Relaxed point defects in MgAl6Si4C9 (P21/c)

Each is one defect in a periodic cell, named by the atoms that it adds and removes. Nearby atoms may have rearranged, and its site needn't be the most stable one. Unless it was free, the lattice is the bulk crystal's, which may come from another functional.

One interstitial C atom (Al48C73Mg8Si32, charge +2), loosely relaxed in r2SCAN:
161
Lattice="0.423 6.4865 -5.552 0.423 -6.4865 -5.552 -24.3228 0 0.0163" pbc="T T T"
Al -19.404 -0.708 -10.358
C -16.769 -0.918 -10.033
Si -14.844 -0.894 -9.93
C -11.365 -0.814 -9.7
Mg -23.533 0.808 -9.596
Al -8.064 -0.75 -9.362
C -5.933 -0.766 -9.182
Si -4.031 -0.916 -9.095
C -0.812 -0.904 -8.922
C -1.065 2.503 -8.854
Al -10.446 -2.481 -8.683
Al -10.59 0.841 -8.693
C -8.484 -2.543 -8.589
Al -21.437 -0.716 -8.588
C -19.596 2.319 -8.568
Si -21.501 2.38 -8.649
C -8.689 0.882 -8.482
Al -6.287 -2.515 -8.371
C -19.375 -0.722 -8.396
Si -17.449 -0.861 -8.312
Si -5.639 0.854 -8.289
C -3.711 0.711 -8.225
Al -16.831 2.507 -8.241
C -14.397 -0.888 -8.131
Al -1.617 0.729 -8.054
C -3.482 -2.31 -8.031
C -14.594 2.531 -8.022
Si -1.568 -2.345 -7.944
Al -12.502 -0.85 -7.917
Al -12.645 2.468 -7.932
C -21.978 -2.495 -7.788
C -22.271 0.9 -7.698
Al -19.695 -2.49 -7.59
Al -19.663 4 -7.583
Si -19.087 0.901 -7.499
C -17.168 0.759 -7.42
C -16.966 -2.297 -7.258
C -16.969 4.187 -7.256
Si -15.053 -2.333 -7.155
Al -15.039 0.744 -7.241
Si -15.053 4.153 -7.154
Mg -23.638 -3.803 -7.006
C -11.576 -2.443 -6.921
Mg -23.739 -0.748 -6.883
C -11.705 0.801 -6.91
Mg 0.518 2.447 -6.917
C -11.578 4.047 -6.923
Si -8.248 0.883 -6.684
Al -8.277 -2.525 -6.602
C -6.333 0.906 -6.582
Al -8.277 3.943 -6.609
C -6.119 -2.515 -6.415
C -6.144 3.953 -6.425
Si -4.238 4.063 -6.357
C -0.627 -5.207 -6.301
Si -4.202 -2.376 -6.343
Al -3.599 0.702 -6.262
C -0.987 -2.296 -6.153
C -1.018 4.082 -6.151
C -1.278 0.724 -6.068
Si -21.732 -5.569 -5.884
Al -10.788 -4.102 -5.919
Al -10.66 -0.778 -5.906
Si -21.714 0.908 -5.875
Al -10.802 2.385 -5.918
Al -10.653 5.707 -5.907
C -19.819 -5.52 -5.797
Al -21.623 -2.448 -5.776
C -8.698 -0.742 -5.815
C -19.811 0.968 -5.8
Al -21.642 4.004 -5.796
C -8.68 5.742 -5.812
C -8.874 -4.166 -5.711
C -8.902 2.323 -5.704
C -19.576 -2.48 -5.624
Al -6.494 -0.768 -5.603
C -19.583 4.007 -5.62
Al -6.534 5.677 -5.582
Al -17.029 -5.723 -5.462
Si -5.861 -4.101 -5.503
C -3.885 -4.022 -5.454
Si -17.653 -2.366 -5.548
Al -17.018 0.768 -5.467
Si -5.85 2.335 -5.527
Si -17.655 4.129 -5.543
C -14.61 -2.339 -5.353
C -3.93 2.459 -5.448
C -14.608 4.148 -5.354
C -3.671 -0.976 -5.257
Al -1.821 2.462 -5.273
C -3.758 5.474 -5.256
C -14.809 -5.758 -5.246
Al -12.857 -5.717 -5.159
Al -1.858 -3.803 -5.235
Si -1.753 -0.874 -5.186
C -14.813 0.73 -5.246
Al -12.86 0.768 -5.152
Al -12.713 -2.403 -5.143
Al -12.712 4.089 -5.141
Si -1.914 5.321 -5.077
C -22.26 -0.696 -5.019
C -22.271 5.785 -5.019
C -22.457 -4.085 -4.916
C -22.475 2.386 -4.929
Al -19.759 -0.705 -4.804
Si -19.305 -4.106 -4.723
Si -19.294 2.381 -4.727
C -17.381 -3.977 -4.644
C -17.377 2.512 -4.647
Al -15.25 -3.969 -4.458
C -17.202 -0.915 -4.485
Al -15.25 2.52 -4.456
Si -15.27 -0.893 -4.379
Mg -23.905 -2.408 -4.157
Mg -23.901 4.095 -4.18
C -11.908 -4.056 -4.138
C -11.79 -0.813 -4.145
Mg -23.977 0.796 -4.132
C -11.908 2.428 -4.133
Si -8.454 -4.169 -3.906
Si -8.456 2.323 -3.909
C -6.528 -4.192 -3.798
Al -8.484 -0.755 -3.83
C -6.533 2.298 -3.809
Si -4.411 -0.92 -3.566
C -6.329 -0.768 -3.647
Al -3.835 -4.013 -3.476
Al -3.828 2.51 -3.483
C -1.215 -0.885 -3.352
C -1.535 2.541 -3.3
Al -10.87 -2.48 -3.133
Al -21.835 -0.711 -3.06
Al -10.999 0.838 -3.138
Si -21.906 2.358 -3.123
C -8.906 -2.542 -3.046
C -20.004 2.316 -3.024
C -9.086 0.876 -2.921
Al -6.713 -2.51 -2.825
Si -17.864 -0.859 -2.754
C -19.787 -0.723 -2.844
Si -6.067 0.854 -2.786
C -4.112 0.712 -2.657
Al -17.262 2.509 -2.689
C -14.824 -0.885 -2.579
Al -2.076 0.745 -2.641
C -3.899 -2.327 -2.488
C -15.014 2.531 -2.468
Si -1.985 -2.364 -2.419
Al -12.926 -0.848 -2.365
Al -13.065 2.466 -2.38
C -22.435 -2.484 -2.234
C -22.663 0.898 -2.166
C -17.59 0.76 -1.865
Si -19.512 0.899 -1.943
Al -15.465 0.748 -1.686
Mg -24.042 -0.89 -1.441
C -12.116 0.8 -1.358
Si -8.653 0.875 -1.126
C -6.663 0.89 -1.009
Al -4.444 0.662 -0.713
C -1.841 0.368 -0.37

One interstitial C atom (Al48C73Mg8Si32, charge +4), loosely relaxed in r2SCAN:
161
Lattice="0.423 6.4865 -5.552 0.423 -6.4865 -5.552 -24.3228 0 0.0163" pbc="T T T"
Al -19.345 -0.684 -10.392
C -16.759 -0.899 -10.062
Si -14.829 -0.88 -9.955
C -11.358 -0.81 -9.711
Mg 0.739 0.777 -9.738
Al -8.05 -0.769 -9.376
C -5.892 -0.785 -9.2
Si -3.972 -0.948 -9.116
C -0.816 -0.963 -8.916
C -1.058 2.455 -8.784
Al -10.436 -2.48 -8.695
Al -10.568 0.838 -8.701
Si -21.479 2.391 -8.707
C -8.474 -2.553 -8.6
Al -21.37 -0.691 -8.634
C -19.581 2.338 -8.594
C -8.656 0.867 -8.478
Al -6.247 -2.524 -8.367
C -19.342 -0.692 -8.428
Si -17.419 -0.821 -8.343
Si -5.642 0.83 -8.343
Al -16.801 2.519 -8.26
C -14.395 -0.88 -8.153
C -3.659 0.67 -8.19
Al -1.608 0.665 -8.071
C -3.482 -2.369 -8.048
Si -1.591 -2.44 -7.957
C -14.583 2.545 -8.042
Al -12.488 -0.848 -7.934
Al -12.622 2.474 -7.943
C -22.028 -2.445 -7.825
C -22.237 0.933 -7.76
Al -19.494 -2.455 -7.597
Al -19.639 4.024 -7.628
Si -19.079 0.921 -7.521
C -17.16 0.781 -7.433
C -16.996 -2.291 -7.292
Mg -23.673 -1.098 -7.333
Al -15.001 0.758 -7.27
C -16.964 4.198 -7.28
Si -15.046 -2.319 -7.179
Si -15.037 4.165 -7.175
Mg -23.764 2.545 -6.978
C -11.578 -2.439 -6.933
C -11.696 0.803 -6.924
C -11.572 4.049 -6.936
Mg 0.437 -4.081 -6.803
Si -8.231 0.867 -6.684
Al -8.27 -2.553 -6.619
C -6.234 0.874 -6.565
Al -8.269 3.946 -6.614
C -6.105 -2.529 -6.414
C -6.107 3.954 -6.416
Si -4.18 -2.416 -6.34
Al -4.086 0.647 -6.275
Si -4.186 4.078 -6.344
C -1.043 -2.481 -6.131
C -0.999 4.064 -6.13
C -1.167 -5.832 -6.025
Si -21.707 1.071 -5.974
Si -21.702 -5.557 -5.901
Al -10.784 -4.099 -5.927
Al -21.624 -2.529 -5.882
Al -10.646 -0.781 -5.918
C -0.772 0.503 -5.928
Al -10.778 2.385 -5.93
Al -10.641 5.71 -5.921
C -19.805 -5.488 -5.825
C -8.674 -0.755 -5.817
C -19.846 0.96 -5.805
Al -21.625 4.084 -5.842
C -8.674 5.734 -5.817
C -8.879 -4.175 -5.708
C -8.867 2.311 -5.712
C -19.568 4.027 -5.663
C -19.61 -2.439 -5.625
Si -17.606 -2.377 -5.562
Al -6.557 -0.82 -5.59
Si -17.643 4.141 -5.566
Al -6.51 5.688 -5.597
Al -16.994 -5.704 -5.484
Si -5.85 -4.129 -5.508
C -23.892 -0.004 -5.526
Al -16.927 0.816 -5.495
Si -5.866 2.372 -5.507
C -3.868 2.43 -5.458
C -3.918 -4.036 -5.421
C -14.625 -2.319 -5.374
C -14.595 4.167 -5.378
C -14.8 -5.743 -5.265
Al -1.863 -4.12 -5.261
C -3.635 -0.968 -5.278
C -14.807 0.748 -5.267
C -3.671 5.489 -5.265
Al -12.838 -5.716 -5.164
Al -12.709 -2.393 -5.157
Al -12.836 0.775 -5.166
Al -1.849 2.52 -5.226
Al -12.693 4.093 -5.16
Si -1.774 5.567 -5.192
Si -1.774 -1.083 -5.108
C -22.695 -0.524 -5.145
C -22.475 -4.069 -4.954
C -22.445 2.466 -4.951
C -22.233 5.819 -5.045
Al -19.397 -0.657 -4.809
Si -19.294 -4.086 -4.737
C -17.374 -3.963 -4.665
Si -19.298 2.409 -4.746
C -17.376 2.526 -4.672
Al -15.217 -3.96 -4.473
C -17.246 -0.877 -4.517
Al -15.211 2.549 -4.473
Si -15.251 -0.871 -4.399
Mg -23.909 4.081 -4.27
C -11.907 -4.054 -4.15
C -11.788 -0.809 -4.162
C -11.905 2.431 -4.15
Mg 0.277 -2.566 -4.105
Si -8.446 -4.173 -3.908
Si -8.443 2.313 -3.908
C -6.523 -4.204 -3.799
Al -8.481 -0.767 -3.814
C -6.517 2.283 -3.8
C -6.323 -0.79 -3.653
Mg 0.162 1.087 -3.736
Si -4.403 -0.932 -3.563
Al -3.827 -4.032 -3.455
Al -3.838 2.431 -3.476
C -1.246 -0.943 -3.32
C -1.524 2.42 -3.263
Al -10.861 -2.48 -3.144
Al -10.993 0.841 -3.147
Si -21.896 2.441 -3.12
C -8.9 -2.552 -3.044
Al -21.875 -0.676 -3.022
C -20.006 2.361 -3.04
C -19.822 -0.677 -2.895
C -9.086 0.87 -2.927
Al -6.682 -2.525 -2.82
Si -6.063 0.827 -2.767
Si -17.838 -0.836 -2.739
C -4.143 0.681 -2.655
Al -17.212 2.51 -2.721
C -14.825 -0.874 -2.606
C -3.9 -2.348 -2.488
C -15.015 2.546 -2.486
Si -2 -2.399 -2.377
Al -12.914 -0.845 -2.383
Al -2.12 0.652 -2.4
Al -13.049 2.473 -2.389
C -22.431 -2.466 -2.303
C -22.669 0.954 -2.17
Si -19.509 0.939 -1.972
C -17.589 0.779 -1.884
Al -15.433 0.758 -1.7
C -12.123 0.803 -1.373
Mg -24.203 -0.786 -1.348
Si -8.648 0.871 -1.13
C -6.691 0.888 -1.019
Al -4.319 0.669 -0.703

One interstitial C atom (Al48C73Mg8Si32, charge -2), loosely relaxed in r2SCAN:
161
Lattice="0.423 6.4865 -5.552 0.423 -6.4865 -5.552 -24.3228 0 0.0163" pbc="T T T"
Al -19.562 -0.739 -10.371
C -16.763 -0.947 -10.038
Si -14.84 -0.914 -9.933
C -11.356 -0.809 -9.721
Mg 0.698 0.812 -9.714
Al -7.998 -0.724 -9.402
C -5.839 -0.725 -9.207
Si -3.918 -0.864 -9.13
C -0.748 -0.868 -8.927
C -0.996 2.53 -8.837
Al -10.407 -2.479 -8.709
Al -10.556 0.845 -8.719
Si -21.528 2.34 -8.661
C -8.427 -2.501 -8.623
Al -21.488 -0.738 -8.58
C -19.62 2.291 -8.579
C -8.637 0.901 -8.511
Al -6.175 -2.473 -8.386
C -19.404 -0.748 -8.408
Si -17.486 -0.885 -8.337
Si -5.552 0.895 -8.304
C -3.627 0.757 -8.229
Al -16.874 2.487 -8.249
C -3.41 -2.279 -8.053
C -14.399 -0.906 -8.128
Si -1.504 -2.336 -7.972
Al -1.561 0.753 -8.047
C -14.603 2.52 -8.026
Al -12.612 2.498 -7.96
Al -12.483 -0.851 -7.904
C -22.001 -2.523 -7.793
C -22.282 0.881 -7.703
Al -19.731 -2.513 -7.596
Al -19.728 3.975 -7.589
Si -19.116 0.873 -7.509
C -17.206 0.735 -7.441
C -17.006 -2.321 -7.282
Al -15.069 0.73 -7.264
C -17.021 4.152 -7.255
Si -15.083 -2.362 -7.171
Si -15.1 4.132 -7.148
Mg 0.49 -4.035 -6.939
C -11.572 -2.436 -6.946
Mg -23.758 -0.781 -6.912
C -11.672 0.803 -6.934
Mg 0.487 2.441 -6.934
C -11.573 4.046 -6.945
Si -8.153 0.917 -6.716
Al -8.168 -2.513 -6.637
C -6.235 0.953 -6.591
Al -8.172 3.975 -6.589
C -6.039 -2.483 -6.427
C -6.034 4.012 -6.433
Si -4.128 4.141 -6.363
Si -4.132 -2.338 -6.345
Al -3.539 0.74 -6.26
C -0.948 -2.357 -6.155
C -1.208 -5.752 -6.06
C -1.213 0.737 -6.063
C -0.947 4.134 -6.144
Al -10.509 -0.799 -5.999
Al -10.628 5.716 -5.974
Si -21.742 -5.578 -5.889
Al -10.767 -4.047 -5.911
C -8.545 -0.72 -5.899
Si -21.74 0.897 -5.885
Al -10.766 2.361 -5.911
C -19.833 -5.543 -5.802
Al -21.688 -2.503 -5.807
C -19.836 0.945 -5.808
Al -21.7 3.974 -5.812
C -8.648 5.777 -5.84
C -8.842 -4.115 -5.709
C -8.843 2.342 -5.717
C -19.609 -2.508 -5.63
Si -17.679 -2.379 -5.556
Al -6.502 -0.737 -5.572
C -19.62 3.986 -5.62
Al -6.396 5.753 -5.613
Al -17.07 -5.754 -5.464
Si -5.756 -4.102 -5.531
C -3.832 -3.967 -5.451
Al -17.028 0.748 -5.478
Si -5.759 2.39 -5.541
C -3.835 2.516 -5.457
Si -17.703 4.113 -5.543
C -14.707 -2.397 -5.38
C -14.607 4.126 -5.356
Al -1.771 -3.973 -5.269
C -3.586 -0.94 -5.275
C -14.921 0.732 -5.282
Al -1.775 2.516 -5.264
C -3.616 5.552 -5.277
C -14.808 -5.776 -5.242
Al -12.822 -5.71 -5.168
Si -1.703 -0.892 -5.194
Al -12.957 0.796 -5.203
Al -12.682 4.08 -5.16
Si -1.712 5.602 -5.196
Al -12.795 -2.377 -5.148
C -22.22 -0.723 -5.019
C -22.209 5.765 -5.018
C -22.489 -4.123 -4.926
C -22.492 2.359 -4.925
Al -19.906 -0.738 -4.815
Si -19.329 -4.128 -4.731
C -17.416 -4.002 -4.652
Si -19.33 2.357 -4.732
C -17.42 2.494 -4.651
Al -15.276 -4.001 -4.46
C -17.231 -0.937 -4.495
Al -15.28 2.507 -4.465
Si -15.295 -0.918 -4.385
C -11.907 -4.046 -4.152
C -12.424 -0.741 -4.185
Mg 0.278 0.805 -4.158
C -11.885 2.434 -4.155
Mg -23.961 -2.449 -4.136
C -10.886 -0.897 -4.112
Mg -23.973 4.031 -4.135
Si -8.361 -4.148 -3.916
Al -8.847 -0.749 -3.888
Si -8.368 2.357 -3.916
C -6.438 -4.16 -3.819
C -6.438 2.336 -3.821
C -6.194 -0.743 -3.658
Si -4.33 -0.871 -3.579
Al -3.762 -3.954 -3.484
Al -3.786 2.523 -3.489
C -1.153 -0.867 -3.374
C -1.421 2.533 -3.284
Al -10.925 0.823 -3.158
Al -10.723 -2.539 -3.102
Si -21.951 2.338 -3.11
C -8.756 -2.573 -2.998
Al -21.899 -0.738 -3.038
C -20.043 2.288 -3.028
Al -6.703 -2.437 -2.861
C -8.997 0.98 -2.905
Si -17.891 -0.884 -2.769
C -19.821 -0.749 -2.848
Si -6 0.86 -2.775
C -4.044 0.762 -2.674
Al -17.294 2.484 -2.7
C -14.95 -0.897 -2.551
C -3.797 -2.277 -2.494
Al -1.989 0.754 -2.494
C -15.021 2.507 -2.484
Si -1.913 -2.332 -2.414
Al -13.041 -0.847 -2.369
Al -13.03 2.435 -2.409
C -22.423 -2.522 -2.242
C -22.701 0.881 -2.151
Si -19.542 0.872 -1.951
C -17.63 0.741 -1.867
Al -15.495 0.74 -1.674
Mg -24.18 -0.774 -1.363
C -12.104 0.805 -1.372
Si -8.585 0.93 -1.137
C -6.653 0.944 -1.033
Al -3.985 0.75 -0.718

One interstitial C atom (Al48C73Mg8Si32, charge -4), loosely relaxed in r2SCAN:
161
Lattice="0.423 6.4865 -5.552 0.423 -6.4865 -5.552 -24.3228 0 0.0163" pbc="T T T"
Al -19.538 -0.745 -10.381
C -16.772 -0.952 -10.051
Si -14.834 -0.924 -9.943
C -11.429 -0.815 -9.781
Mg 0.679 0.823 -9.69
Al -8.026 -0.748 -9.395
C -5.834 -0.752 -9.228
Si -3.919 -0.886 -9.146
C -0.751 -0.87 -8.923
C -0.899 2.508 -8.829
Si -21.522 2.33 -8.67
C -8.394 -2.537 -8.621
Al -21.484 -0.753 -8.593
Al -10.511 0.62 -8.57
C -19.625 2.283 -8.592
Al -10.393 -2.232 -8.539
C -8.564 0.907 -8.506
Al -6.231 -2.497 -8.403
C -19.404 -0.755 -8.418
Si -17.477 -0.887 -8.344
Si -5.583 0.856 -8.336
Al -16.809 2.478 -8.262
C -3.636 0.738 -8.241
C -3.398 -2.289 -8.06
C -14.416 -0.917 -8.139
Si -1.498 -2.338 -7.972
Al -1.589 0.775 -8.024
C -14.623 2.522 -8.047
Al -12.594 2.46 -7.963
Al -12.489 -0.867 -7.877
C -22.01 -2.533 -7.803
C -22.264 0.867 -7.71
Al -19.7 -2.522 -7.603
Al -19.71 3.965 -7.597
C -17.207 0.733 -7.45
Si -19.106 0.87 -7.52
C -17.016 -2.33 -7.292
Al -15.039 0.726 -7.267
C -17.028 4.144 -7.268
Si -15.074 -2.369 -7.173
Si -15.096 4.128 -7.156
C -11.538 4.037 -6.961
Mg 0.481 -4.042 -6.932
C -11.742 -2.541 -6.93
Mg -23.762 -0.771 -6.917
C -11.813 0.859 -6.926
Mg 0.496 2.409 -6.934
Si -8.12 0.888 -6.701
Al -8.169 -2.516 -6.631
C -6.153 0.93 -6.578
Al -8.235 3.956 -6.604
C -6.021 -2.495 -6.444
Si -4.125 -2.353 -6.357
C -6.039 4.005 -6.441
Si -4.129 4.134 -6.368
Al -3.812 0.72 -6.282
C -0.953 -2.37 -6.155
Al -10.426 -0.831 -6.24
C -1.221 -5.761 -6.057
C -1.11 0.726 -6.066
C -0.945 4.111 -6.149
Al -10.669 5.704 -5.964
Si -21.744 -5.59 -5.894
Al -10.814 -4.065 -5.913
C -8.458 -0.728 -5.857
Si -21.727 0.888 -5.892
Al -10.8 2.342 -5.908
C -19.843 -5.549 -5.813
Al -21.681 -2.509 -5.821
C -19.831 0.939 -5.816
Al -21.689 3.966 -5.82
C -8.66 5.761 -5.836
C -8.853 -4.124 -5.713
C -8.845 2.31 -5.727
Si -5.764 -4.121 -5.579
C -19.609 -2.516 -5.639
Si -17.673 -2.391 -5.56
C -19.618 3.977 -5.629
Si -17.696 4.102 -5.551
Al -6.464 5.74 -5.633
Al -17.012 -5.753 -5.468
C -3.832 -3.983 -5.461
Al -6.491 -0.769 -5.538
Al -17.011 0.744 -5.486
Si -5.774 2.409 -5.523
C -3.836 2.508 -5.455
C -14.706 -2.386 -5.383
C -14.614 4.116 -5.369
C -14.819 -5.781 -5.254
C -3.573 -0.942 -5.288
C -14.935 0.719 -5.289
Al -1.775 2.464 -5.296
C -3.603 5.538 -5.285
Al -12.799 -5.718 -5.156
Al -1.783 -3.974 -5.223
Al -12.768 -2.351 -5.158
Si -1.694 -0.869 -5.221
Al -12.955 0.799 -5.224
Al -12.67 4.059 -5.154
Si -1.704 5.577 -5.192
C -22.207 -0.732 -5.024
C -22.213 5.754 -5.028
C -22.487 -4.13 -4.937
C -22.481 2.352 -4.931
Al -19.889 -0.746 -4.822
Si -19.32 -4.139 -4.739
C -17.421 -4.012 -4.662
Si -19.322 2.349 -4.734
C -17.428 2.484 -4.658
Al -15.235 -3.998 -4.473
C -17.243 -0.942 -4.502
Al -15.256 2.495 -4.481
Si -15.293 -0.923 -4.393
C -10.884 -0.961 -4.305
Mg 0.297 0.783 -4.178
C -11.915 2.42 -4.173
C -11.916 -4.074 -4.15
Mg -23.961 -2.467 -4.138
C -12.411 -0.715 -4.143
Mg -23.976 4.014 -4.147
Si -8.366 -4.143 -3.924
Al -8.953 -0.761 -3.928
Si -8.405 2.319 -3.917
C -6.381 -4.149 -3.825
C -6.457 2.302 -3.822
Si -4.294 -0.885 -3.57
C -6.128 -0.769 -3.646
Al -4.017 -3.957 -3.508
Al -3.727 2.509 -3.487
C -1.156 -0.885 -3.382
C -1.428 2.522 -3.296
Al -10.766 -2.583 -3.176
Al -11.016 0.782 -3.235
Si -21.949 2.332 -3.115
C -8.769 -2.573 -3.014
Al -21.888 -0.749 -3.044
C -20.05 2.277 -3.034
Al -6.741 -2.418 -2.865
C -19.82 -0.753 -2.853
C -9.065 0.944 -2.92
Si -17.89 -0.887 -2.774
Si -5.986 0.836 -2.778
C -4.023 0.755 -2.668
Al -17.23 2.47 -2.708
C -14.94 -0.908 -2.561
C -3.777 -2.309 -2.497
Al -1.969 0.737 -2.499
C -15.048 2.494 -2.504
Si -1.9 -2.385 -2.433
Al -13.021 2.434 -2.415
Al -13.023 -0.868 -2.333
C -22.415 -2.53 -2.25
C -22.706 0.87 -2.158
Si -19.53 0.869 -1.954
C -17.629 0.735 -1.872
Al -15.465 0.73 -1.685
Mg -24.174 -0.803 -1.371
C -12.096 0.783 -1.381
Si -8.629 0.916 -1.16
C -6.685 0.928 -1.054
Al -3.914 0.739 -0.714

One interstitial C atom (Al48C73Mg8Si32, charge +1, atomic moments summing to 0.5 μB), loosely relaxed in r2SCAN:
161
Lattice="0.423 6.4865 -5.552 0.423 -6.4865 -5.552 -24.3228 0 0.0163" pbc="T T T"
Al -19.494 -0.703 -10.347
C -16.755 -0.912 -10.021
Si -14.843 -0.887 -9.923
C -11.371 -0.815 -9.704
Mg -23.509 0.831 -9.604
Al -8.048 -0.757 -9.387
C -5.935 -0.773 -9.194
Si -4.033 -0.924 -9.106
C -0.807 -0.903 -8.935
C -1.072 2.507 -8.852
Al -10.444 -2.481 -8.687
Al -10.585 0.839 -8.7
C -8.487 -2.548 -8.602
Al -21.443 -0.714 -8.551
Si -21.485 2.397 -8.631
C -8.686 0.873 -8.498
C -19.576 2.331 -8.544
Al -6.285 -2.526 -8.385
C -19.373 -0.715 -8.382
Si -17.451 -0.853 -8.31
Si -5.633 0.851 -8.308
C -3.705 0.707 -8.24
Al -16.848 2.516 -8.231
C -14.397 -0.882 -8.123
Al -1.607 0.721 -8.057
Si -1.56 -2.353 -7.959
C -3.475 -2.318 -8.045
C -14.597 2.536 -8.015
Al -12.501 -0.85 -7.92
Al -12.647 2.47 -7.936
C -21.994 -2.491 -7.769
C -22.266 0.915 -7.682
Al -19.674 -2.483 -7.572
Al -19.661 4.012 -7.562
Si -19.084 0.907 -7.481
C -17.166 0.763 -7.409
C -16.97 -2.29 -7.249
Al -15.044 0.75 -7.233
C -16.972 4.197 -7.245
Si -15.054 -2.327 -7.148
Si -15.055 4.157 -7.147
Mg -23.685 -3.85 -6.959
C -11.583 -2.444 -6.927
Mg -23.749 -0.757 -6.88
C -11.705 0.8 -6.917
Mg 0.497 2.45 -6.913
C -11.585 4.045 -6.928
Si -8.244 0.877 -6.7
Al -8.268 -2.539 -6.613
C -6.326 0.897 -6.597
Al -8.262 3.946 -6.618
C -6.111 -2.533 -6.429
Si -4.193 -2.394 -6.357
C -6.145 3.941 -6.446
Si -4.237 4.057 -6.373
Al -3.613 0.695 -6.277
C -0.982 -2.311 -6.158
C -1.015 4.089 -6.151
C -0.532 -5.334 -6.09
C -1.263 0.719 -6.069
Si -21.722 -5.54 -5.861
Al -10.791 -4.103 -5.925
Al -10.656 -0.782 -5.912
Si -21.721 0.928 -5.862
Al -10.8 2.386 -5.927
Al -10.649 5.704 -5.911
C -19.805 -5.51 -5.782
Al -21.627 -2.453 -5.77
C -8.696 -0.749 -5.832
C -19.812 0.98 -5.784
Al -21.651 4.003 -5.786
C -8.688 5.737 -5.828
C -8.887 -4.172 -5.725
C -8.902 2.32 -5.723
C -19.57 -2.465 -5.608
Al -6.488 -0.783 -5.62
C -19.582 4.018 -5.601
Al -6.468 5.687 -5.604
Al -17.051 -5.719 -5.453
Si -5.836 -4.144 -5.533
C -3.875 -4.037 -5.472
Si -17.656 -2.348 -5.533
Al -17.028 0.77 -5.454
Si -5.852 2.328 -5.538
C -3.926 2.453 -5.468
Si -17.661 4.144 -5.528
Al -1.813 -3.858 -5.26
C -14.611 -2.337 -5.346
C -3.67 -0.987 -5.279
Al -1.824 2.464 -5.275
C -14.609 4.151 -5.347
C -3.783 5.451 -5.259
C -14.807 -5.752 -5.238
Al -12.856 -5.716 -5.16
Si -1.752 -0.885 -5.19
C -14.81 0.734 -5.24
Al -12.858 0.768 -5.158
Al -12.714 -2.403 -5.145
Al -12.712 4.087 -5.144
Si -1.91 5.366 -5.102
C -22.221 -0.687 -4.998
C -22.206 5.792 -4.99
C -22.409 -4.054 -4.881
C -22.482 2.395 -4.91
Al -19.857 -0.697 -4.795
Si -19.306 -4.093 -4.709
Si -19.295 2.391 -4.712
C -17.379 -3.967 -4.636
C -17.377 2.519 -4.637
Al -15.257 -3.967 -4.451
C -17.183 -0.91 -4.471
Al -15.251 2.523 -4.452
Si -15.266 -0.889 -4.37
C -11.795 -0.815 -4.152
Mg -23.928 4.086 -4.158
C -11.913 -4.057 -4.142
Mg -23.908 -2.407 -4.138
Mg 0.308 0.814 -4.124
C -11.913 2.428 -4.139
Si -8.452 -4.176 -3.925
Si -8.459 2.316 -3.925
C -6.529 -4.206 -3.824
Al -8.474 -0.763 -3.843
C -6.546 2.289 -3.827
C -6.342 -0.782 -3.666
Si -4.423 -0.918 -3.593
Al -3.789 -4.015 -3.493
Al -3.833 2.506 -3.505
C -1.214 -0.879 -3.36
C -1.527 2.518 -3.291
Al -10.867 -2.483 -3.137
C -8.91 -2.55 -3.059
Al -11.002 0.836 -3.146
Si -21.917 2.371 -3.102
Al -21.851 -0.702 -3.023
C -20.011 2.325 -3.01
C -9.097 0.868 -2.941
Al -6.707 -2.526 -2.847
Si -17.868 -0.851 -2.754
C -19.789 -0.715 -2.832
Si -6.068 0.846 -2.792
C -4.159 0.722 -2.726
Al -17.253 2.515 -2.679
C -14.823 -0.881 -2.57
Al -2.099 0.738 -2.594
C -3.898 -2.321 -2.506
C -15.019 2.535 -2.463
Si -1.982 -2.352 -2.421
Al -12.925 -0.849 -2.367
Al -13.068 2.466 -2.383
C -22.431 -2.475 -2.213
C -22.664 0.911 -2.138
C -17.59 0.767 -1.858
Si -19.512 0.908 -1.932
Al -15.467 0.749 -1.675
Mg -24.08 -0.845 -1.389
C -12.123 0.8 -1.364
Si -8.65 0.869 -1.143
C -6.706 0.889 -1.042
Al -4.193 0.644 -0.758
C -2.065 0.416 -0.557
